Relaxed crystal structures

GdNpO4 (P4/mmm), relaxed in r2SCAN:
{"group": "P4/mmm", "cell": {"a": 3.778, "c": 5.398}, "sites": [["Gd", "1a", 0, 0, 0], ["Np", "1d", 0.5, 0.5, 0.5], ["O", "4i", 0, 0.5, 0.2657]]}

TlGdO2 (R-3m), relaxed in r2SCAN:
{"group": "R-3m", "cell": {"a": 3.54, "c": 19.294}, "sites": [["Tl", "3a", 0, 0, 0], ["Gd", "3b", 0, 0, 0.5], ["O", "6c", 0, 0, 0.2252]]}

CsGdO2 (R-3m), relaxed in r2SCAN:
{"group": "R-3m", "cell": {"a": 3.588, "c": 20.593}, "sites": [["Gd", "3a", 0, 0, 0], ["Cs", "3b", 0, 0, 0.5], ["O", "6c", 0, 0, 0.2779]]}

CsGdO2 (R3m), relaxed in r2SCAN:
{"group": "R3m", "cell": {"a": 3.58, "c": 20.739}, "sites": [["Gd", "3a", 0, 0, 0], ["Cs", "3a", 0, 0, 0.1693], ["O", "3a", 0, 0, 0.3874], ["O", "3a", 0, 0, 0.6098]]}
